Relaxed structures from a DFT study of these cases:
- the reaction O-[C3H9Si]* + Ru(EtCp)2 → O-Ru(EtCp)* + [C3H9Si]EtCp (Ru(EtCp)2 = bis(ethylcyclopentadienyl)ruthenium) at a full inhibitor layer of hexamethyldisilazane (bound by SiMe3(NHSiMe3) + H* → SiC3H9* + SiC3H11N; 0.7 per nm²) on methylated amorphous SiO2 (a model of SiOCH), with 2.8 Si-CH3 and 1.4 OH per nm²
- the reaction O-H* + Ru(EtCp)2 → O-Ru(EtCp)* + EtCpH (Ru(EtCp)2 = bis(ethylcyclopentadienyl)ruthenium) at a full inhibitor layer of hexamethyldisilazane (bound by SiMe3(NHSiMe3) + H* → SiC3H9* + SiC3H11N; 0.7 per nm²) on methylated amorphous SiO2 (a model of SiOCH), with 2.8 Si-CH3 and 1.4 OH per nm²
- bis(ethylcyclopentadienyl)ruthenium adsorbed on a full inhibitor layer of hexamethyldisilazane (bound by SiMe3(NHSiMe3) + H* → SiC3H9* + SiC3H11N; 0.7 per nm²) on methylated amorphous SiO2 (a model of SiOCH), with 2.8 Si-CH3 and 1.4 OH per nm²

They can include metastable forms and reference structures, such as a clean host or a free molecule. Learned potentials proposed many of the starting structures, and made any amorphous part.

A slab (C14H36O56RuSi30), relaxed in r2SCAN+rVV10 with the first 34 atoms held:
137
Lattice="12.0481 0 0 -0.1842 12.0409 0 0 0 30" pbc="T T F"
H 6.495 8.504 6
H 1.397 2.37 6.221
H 5.891 4.253 6.189
H 11.44 11.547 6.235
O 0.269 11.591 6.618
O 0.771 2.226 6.933
O 8.161 3.645 7.092
H 10.633 4.226 7.212
Si 6.606 3.958 7.436
Si 6.571 8.685 7.449
Si 0.771 0.764 7.654
O 7.192 10.182 7.744
H 2.94 4.14 7.884
Si 9.444 3.98 8.027
O 5.941 2.668 8.148
O 7.549 7.546 8.092
O 5.076 8.57 8.086
O 2.237 0.405 8.21
O 6.488 5.182 8.481
O 9.145 0.083 8.704
O 11.695 0.874 8.784
O 9.067 5.368 8.81
O 3.884 10.753 8.875
O 9.703 2.679 8.951
Si 7.654 6.183 8.968
Si 7.948 10.878 9.001
Si 3.326 0.06 9.346
Si 10.2 1.178 9.301
Si 4.285 9.267 9.312
O 8.806 9.659 9.647
O 2.968 8.441 9.835
O 6.863 11.426 10.101
O 5.329 9.28 10.562
O 2.308 11.819 10.685
Si 3.031 4.281 9.317
O 3.073 5.878 9.434
O 4.476 1.158 9.663
Si 5.368 2.51 9.662
O 4.387 3.735 10.003
O 1.816 3.541 10.099
O 7.322 6.387 10.54
Si 2.865 7.008 10.535
O 6.544 2.645 10.776
O 10.346 1.093 10.904
O 1.389 6.742 11.153
Si 9.174 9.478 11.216
O 11.763 3.256 11.532
O 10.648 10.012 11.532
Si 1.33 3.277 11.624
O 4.119 7.037 11.577
O 9.066 3.199 11.713
O 9.01 7.951 11.653
Si 7.087 11.502 11.729
Si 10.464 2.376 11.898
Si 4.994 8.384 11.92
O 7.929 0.892 12.043
Si 7.631 2.476 11.963
Si 7.712 7.03 11.97
Si 1.957 0.254 12.123
O 8.139 10.349 12.103
O 1.963 1.89 12.214
O 0.266 11.806 12.34
O 1.79 4.554 12.54
O 6.422 7.907 12.5
Si 1.175 6.071 12.613
Si 11.361 10.616 12.846
O 5.88 11.342 12.81
O 4.066 9.234 12.937
H 4.646 4.952 13.07
O 8.132 6.011 13.135
O 11.729 5.965 13.215
O 2.644 11.52 13.24
O 10.689 1.886 13.413
O 7.154 2.91 13.453
O 0.128 9.367 13.471
O 1.891 7.18 13.572
O 10.317 11.305 13.895
Si 3.306 10.229 13.972
C 4.382 4.948 14.118
H 9.953 8.338 14.149
H 8.283 8.866 14.158
Si 1.065 8.368 14.345
Si 10.22 0.769 14.479
H 4.086 2.767 14.54
Si 5.826 11.46 14.471
Si 8.553 6.445 14.693
H 4.447 7.132 14.677
C 9 8.236 14.67
O 8.652 1.044 14.77
Si 7.332 2.014 14.816
O 6.063 0.999 14.866
C 4.082 3.785 14.901
Si 11.537 6.015 14.866
O 2.248 9.362 14.866
C 4.303 6.104 14.969
O 4.39 10.876 14.962
O 9.979 5.737 15.128
H 8.068 10.638 15.202
O 0.069 7.524 15.328
H 0.101 3.72 15.432
H 1.524 4.776 15.499
H 6.772 9.464 15.506
C 7.029 10.523 15.482
Ru 5.8 4.837 15.636
C 0.459 4.712 15.722
O 7.442 5.95 15.703
H 9.14 8.615 15.684
O 11.063 0.975 15.825
C 3.844 4.193 16.245
H 2.768 1.597 16.318
H 8.265 3.76 16.347
C 3.994 5.627 16.289
C 7.47 3.014 16.365
H 6.901 10.911 16.498
H -0.018 10.212 16.609
H 1.295 11.394 16.667
H 4.464 1.506 16.772
H 6.511 3.444 16.777
H 0.333 4.813 16.803
C 3.482 1.84 17.11
H 7.705 2.291 17.154
H 3.888 6.236 17.176
C 0.392 11.052 17.178
Si 11.352 0.357 17.332
C 3.469 3.332 17.411
H 9.246 10.835 17.432
H 2.465 3.632 17.737
H 0.766 2.252 17.907
H 3.209 1.262 17.994
C 9.591 11.685 18.025
H 8.97 0.383 18.051
H 0.689 10.666 18.156
H 4.13 3.558 18.254
C 11.944 1.782 18.368
H 11.166 2.543 18.462
H 9.747 11.33 19.047
H 0.179 1.462 19.374
